Relaxed structures from a DFT study of Al (Fm-3m); under a constant hydrostatic pressure of 8 GPa, in tension along [111]

They can include metastable forms, forms that only their symmetry keeps from distorting, and reference structures, such as a clean host or a free molecule. Many lattices were held, and may come from another functional.

The crystal (Al), relaxed in r2SCAN with its tensile strain held at 1% and its other strains free, under a hydrostatic pressure of 8 GPa:
{"group": "R-3m", "cell": {"a": 2.745, "c": 6.809}, "sites": [["Al", "3a", 0, 0, 0]]}

The crystal (Al), relaxed in r2SCAN with its tensile strain held at 2.5% and its other strains free, under a hydrostatic pressure of 8 GPa:
{"group": "R-3m", "cell": {"a": 2.735, "c": 6.91}, "sites": [["Al", "3a", 0, 0, 0]]}

The crystal (Al), relaxed in r2SCAN with its tensile strain held at 5% and its other strains free, under a hydrostatic pressure of 8 GPa:
{"group": "R-3m", "cell": {"a": 2.721, "c": 7.079}, "sites": [["Al", "3a", 0, 0, 0]]}

The crystal (Al), relaxed in r2SCAN with its tensile strain held at 7.5% and its other strains free, under a hydrostatic pressure of 8 GPa:
{"group": "R-3m", "cell": {"a": 2.709, "c": 7.247}, "sites": [["Al", "3a", 0, 0, 0]]}

The crystal (Al), relaxed in r2SCAN with its tensile strain held at 10% and its other strains free, under a hydrostatic pressure of 8 GPa:
{"group": "R-3m", "cell": {"a": 2.699, "c": 7.416}, "sites": [["Al", "3a", 0, 0, 0]]}

The crystal (Al), relaxed in r2SCAN with its tensile strain held at 12.5% and its other strains free, under a hydrostatic pressure of 8 GPa:
{"group": "R-3m", "cell": {"a": 2.689, "c": 7.584}, "sites": [["Al", "3a", 0, 0, 0]]}

The crystal (Al), relaxed in r2SCAN with its tensile strain held at 15% and its other strains free, under a hydrostatic pressure of 8 GPa:
{"group": "R-3m", "cell": {"a": 2.682, "c": 7.753}, "sites": [["Al", "3a", 0, 0, 0]]}

The crystal (Al), relaxed in r2SCAN with its tensile strain held at 17.5% and its other strains free, under a hydrostatic pressure of 8 GPa:
{"group": "R-3m", "cell": {"a": 2.675, "c": 7.921}, "sites": [["Al", "3a", 0, 0, 0]]}

The crystal (Al), relaxed in r2SCAN with its tensile strain held at 20% and its other strains free, under a hydrostatic pressure of 8 GPa:
{"group": "R-3m", "cell": {"a": 2.668, "c": 8.09}, "sites": [["Al", "3a", 0, 0, 0]]}

The crystal (Al), relaxed in r2SCAN with its tensile strain held at 22.5% and its other strains free, under a hydrostatic pressure of 8 GPa:
{"group": "R-3m", "cell": {"a": 2.662, "c": 8.258}, "sites": [["Al", "3a", 0, 0, 0]]}

The crystal (Al), relaxed in r2SCAN with its tensile strain held at 25% and its other strains free, under a hydrostatic pressure of 8 GPa:
{"group": "R-3m", "cell": {"a": 2.657, "c": 8.427}, "sites": [["Al", "3a", 0, 0, 0]]}

The crystal (Al), relaxed in r2SCAN with its tensile strain held at 30% and its other strains free, under a hydrostatic pressure of 8 GPa:
{"group": "R-3m", "cell": {"a": 2.649, "c": 8.764}, "sites": [["Al", "3a", 0, 0, 0]]}

The crystal (Al), relaxed in r2SCAN with its tensile strain held at 32.5% and its other strains free, under a hydrostatic pressure of 8 GPa:
{"group": "R-3m", "cell": {"a": 2.645, "c": 8.933}, "sites": [["Al", "3a", 0, 0, 0]]}

The crystal (Al), relaxed in r2SCAN with its tensile strain held at 35% and its other strains free, under a hydrostatic pressure of 8 GPa:
{"group": "R-3m", "cell": {"a": 2.641, "c": 9.101}, "sites": [["Al", "3a", 0, 0, 0]]}

The crystal (Al), relaxed in r2SCAN with its tensile strain held at 27.5% and its other strains free, under a hydrostatic pressure of 8 GPa:
{"group": "R-3m", "cell": {"a": 2.653, "c": 8.596}, "sites": [["Al", "3a", 0, 0, 0]]}

The crystal (Al), relaxed in PBEsol with its tensile strain held at 1% and its other strains free, under a hydrostatic pressure of 8 GPa:
{"group": "R-3m", "cell": {"a": 2.756, "c": 6.838}, "sites": [["Al", "3a", 0, 0, 0]]}

The crystal (Al), relaxed in PBEsol with its tensile strain held at 2.5% and its other strains free, under a hydrostatic pressure of 8 GPa:
{"group": "R-3m", "cell": {"a": 2.745, "c": 6.94}, "sites": [["Al", "3a", 0, 0, 0]]}

The crystal (Al), relaxed in PBEsol with its tensile strain held at 5% and its other strains free, under a hydrostatic pressure of 8 GPa:
{"group": "R-3m", "cell": {"a": 2.73, "c": 7.109}, "sites": [["Al", "3a", 0, 0, 0]]}

The crystal (Al), relaxed in PBEsol with its tensile strain held at 7.5% and its other strains free, under a hydrostatic pressure of 8 GPa:
{"group": "R-3m", "cell": {"a": 2.717, "c": 7.278}, "sites": [["Al", "3a", 0, 0, 0]]}

The crystal (Al), relaxed in PBEsol with its tensile strain held at 10% and its other strains free, under a hydrostatic pressure of 8 GPa:
{"group": "R-3m", "cell": {"a": 2.706, "c": 7.448}, "sites": [["Al", "3a", 0, 0, 0]]}

The crystal (Al), relaxed in PBEsol with its tensile strain held at 12.5% and its other strains free, under a hydrostatic pressure of 8 GPa:
{"group": "R-3m", "cell": {"a": 2.696, "c": 7.617}, "sites": [["Al", "3a", 0, 0, 0]]}

The crystal (Al), relaxed in PBEsol with its tensile strain held at 15% and its other strains free, under a hydrostatic pressure of 8 GPa:
{"group": "R-3m", "cell": {"a": 2.688, "c": 7.786}, "sites": [["Al", "3a", 0, 0, 0]]}

The crystal (Al), relaxed in PBEsol with its tensile strain held at 17.5% and its other strains free, under a hydrostatic pressure of 8 GPa:
{"group": "R-3m", "cell": {"a": 2.681, "c": 7.955}, "sites": [["Al", "3a", 0, 0, 0]]}

The crystal (Al), relaxed in PBEsol with its tensile strain held at 20% and its other strains free, under a hydrostatic pressure of 8 GPa:
{"group": "R-3m", "cell": {"a": 2.675, "c": 8.125}, "sites": [["Al", "3a", 0, 0, 0]]}

The crystal (Al), relaxed in PBEsol with its tensile strain held at 22.5% and its other strains free, under a hydrostatic pressure of 8 GPa:
{"group": "R-3m", "cell": {"a": 2.668, "c": 8.294}, "sites": [["Al", "3a", 0, 0, 0]]}

The crystal (Al), relaxed in PBEsol with its tensile strain held at 25% and its other strains free, under a hydrostatic pressure of 8 GPa:
{"group": "R-3m", "cell": {"a": 2.664, "c": 8.463}, "sites": [["Al", "3a", 0, 0, 0]]}

The crystal (Al), relaxed in PBEsol with its tensile strain held at 27.5% and its other strains free, under a hydrostatic pressure of 8 GPa:
{"group": "R-3m", "cell": {"a": 2.659, "c": 8.632}, "sites": [["Al", "3a", 0, 0, 0]]}

The crystal (Al), relaxed in PBEsol with its tensile strain held at 30% and its other strains free, under a hydrostatic pressure of 8 GPa:
{"group": "R-3m", "cell": {"a": 2.654, "c": 8.802}, "sites": [["Al", "3a", 0, 0, 0]]}

The crystal (Al), relaxed in PBEsol with its tensile strain held at 32.5% and its other strains free, under a hydrostatic pressure of 8 GPa:
{"group": "R-3m", "cell": {"a": 2.649, "c": 8.971}, "sites": [["Al", "3a", 0, 0, 0]]}

The crystal (Al), relaxed in PBEsol with its tensile strain held at 35% and its other strains free, under a hydrostatic pressure of 8 GPa:
{"group": "R-3m", "cell": {"a": 2.646, "c": 9.14}, "sites": [["Al", "3a", 0, 0, 0]]}

The crystal (Al), relaxed in PBEsol with its tensile strain held at 40% and its other strains free, under a hydrostatic pressure of 8 GPa:
{"group": "R-3m", "cell": {"a": 2.639, "c": 9.479}, "sites": [["Al", "3a", 0, 0, 0]]}

The crystal (Al), relaxed in PBEsol with its tensile strain held at 42.5% and its other strains free, under a hydrostatic pressure of 8 GPa:
{"group": "R-3m", "cell": {"a": 2.636, "c": 9.648}, "sites": [["Al", "3a", 0, 0, 0]]}

The crystal (Al), relaxed in PBEsol with its tensile strain held at 45% and its other strains free, under a hydrostatic pressure of 8 GPa:
{"group": "R-3m", "cell": {"a": 2.633, "c": 9.817}, "sites": [["Al", "3a", 0, 0, 0]]}

The crystal (Al), relaxed in PBEsol with its tensile strain held at 47.5% and its other strains free, under a hydrostatic pressure of 8 GPa:
{"group": "R-3m", "cell": {"a": 2.631, "c": 9.986}, "sites": [["Al", "3a", 0, 0, 0]]}

The crystal (Al), relaxed in PBEsol with its tensile strain held at 37.5% and its other strains free, under a hydrostatic pressure of 8 GPa:
{"group": "R-3m", "cell": {"a": 2.642, "c": 9.309}, "sites": [["Al", "3a", 0, 0, 0]]}

The crystal (Al), relaxed in RPBE with its tensile strain held at 1% and its other strains free, under a hydrostatic pressure of 8 GPa:
{"group": "R-3m", "cell": {"a": 2.783, "c": 6.904}, "sites": [["Al", "3a", 0, 0, 0]]}

The crystal (Al), relaxed in RPBE with its tensile strain held at 2.5% and its other strains free, under a hydrostatic pressure of 8 GPa:
{"group": "R-3m", "cell": {"a": 2.772, "c": 7.007}, "sites": [["Al", "3a", 0, 0, 0]]}

The crystal (Al), relaxed in RPBE with its tensile strain held at 5% and its other strains free, under a hydrostatic pressure of 8 GPa:
{"group": "R-3m", "cell": {"a": 2.755, "c": 7.178}, "sites": [["Al", "3a", 0, 0, 0]]}

The crystal (Al), relaxed in RPBE with its tensile strain held at 7.5% and its other strains free, under a hydrostatic pressure of 8 GPa:
{"group": "R-3m", "cell": {"a": 2.742, "c": 7.349}, "sites": [["Al", "3a", 0, 0, 0]]}

The crystal (Al), relaxed in RPBE with its tensile strain held at 10% and its other strains free, under a hydrostatic pressure of 8 GPa:
{"group": "R-3m", "cell": {"a": 2.731, "c": 7.519}, "sites": [["Al", "3a", 0, 0, 0]]}

The crystal (Al), relaxed in RPBE with its tensile strain held at 12.5% and its other strains free, under a hydrostatic pressure of 8 GPa:
{"group": "R-3m", "cell": {"a": 2.721, "c": 7.69}, "sites": [["Al", "3a", 0, 0, 0]]}

The crystal (Al), relaxed in RPBE with its tensile strain held at 15% and its other strains free, under a hydrostatic pressure of 8 GPa:
{"group": "R-3m", "cell": {"a": 2.712, "c": 7.861}, "sites": [["Al", "3a", 0, 0, 0]]}

The crystal (Al), relaxed in RPBE with its tensile strain held at 17.5% and its other strains free, under a hydrostatic pressure of 8 GPa:
{"group": "R-3m", "cell": {"a": 2.705, "c": 8.032}, "sites": [["Al", "3a", 0, 0, 0]]}

The crystal (Al), relaxed in RPBE with its tensile strain held at 20% and its other strains free, under a hydrostatic pressure of 8 GPa:
{"group": "R-3m", "cell": {"a": 2.698, "c": 8.203}, "sites": [["Al", "3a", 0, 0, 0]]}

The crystal (Al), relaxed in RPBE with its tensile strain held at 22.5% and its other strains free, under a hydrostatic pressure of 8 GPa:
{"group": "R-3m", "cell": {"a": 2.691, "c": 8.374}, "sites": [["Al", "3a", 0, 0, 0]]}

The crystal (Al), relaxed in RPBE with its tensile strain held at 25% and its other strains free, under a hydrostatic pressure of 8 GPa:
{"group": "R-3m", "cell": {"a": 2.687, "c": 8.545}, "sites": [["Al", "3a", 0, 0, 0]]}

The crystal (Al), relaxed in RPBE with its tensile strain held at 27.5% and its other strains free, under a hydrostatic pressure of 8 GPa:
{"group": "R-3m", "cell": {"a": 2.682, "c": 8.716}, "sites": [["Al", "3a", 0, 0, 0]]}

The crystal (Al), relaxed in RPBE with its tensile strain held at 30% and its other strains free, under a hydrostatic pressure of 8 GPa:
{"group": "R-3m", "cell": {"a": 2.677, "c": 8.887}, "sites": [["Al", "3a", 0, 0, 0]]}

The crystal (Al), relaxed in RPBE with its tensile strain held at 32.5% and its other strains free, under a hydrostatic pressure of 8 GPa:
{"group": "R-3m", "cell": {"a": 2.672, "c": 9.057}, "sites": [["Al", "3a", 0, 0, 0]]}

The crystal (Al), relaxed in RPBE with its tensile strain held at 35% and its other strains free, under a hydrostatic pressure of 8 GPa:
{"group": "R-3m", "cell": {"a": 2.669, "c": 9.228}, "sites": [["Al", "3a", 0, 0, 0]]}

The crystal (Al), relaxed in RPBE with its tensile strain held at 40% and its other strains free, under a hydrostatic pressure of 8 GPa:
{"group": "R-3m", "cell": {"a": 2.662, "c": 9.57}, "sites": [["Al", "3a", 0, 0, 0]]}

The crystal (Al), relaxed in RPBE with its tensile strain held at 42.5% and its other strains free, under a hydrostatic pressure of 8 GPa:
{"group": "R-3m", "cell": {"a": 2.659, "c": 9.741}, "sites": [["Al", "3a", 0, 0, 0]]}

The crystal (Al), relaxed in RPBE with its tensile strain held at 45% and its other strains free, under a hydrostatic pressure of 8 GPa:
{"group": "R-3m", "cell": {"a": 2.656, "c": 9.912}, "sites": [["Al", "3a", 0, 0, 0]]}

The crystal (Al), relaxed in RPBE with its tensile strain held at 47.5% and its other strains free, under a hydrostatic pressure of 8 GPa:
{"group": "R-3m", "cell": {"a": 2.653, "c": 10.083}, "sites": [["Al", "3a", 0, 0, 0]]}

The crystal (Al), relaxed in RPBE with its tensile strain held at 37.5% and its other strains free, under a hydrostatic pressure of 8 GPa:
{"group": "R-3m", "cell": {"a": 2.665, "c": 9.399}, "sites": [["Al", "3a", 0, 0, 0]]}
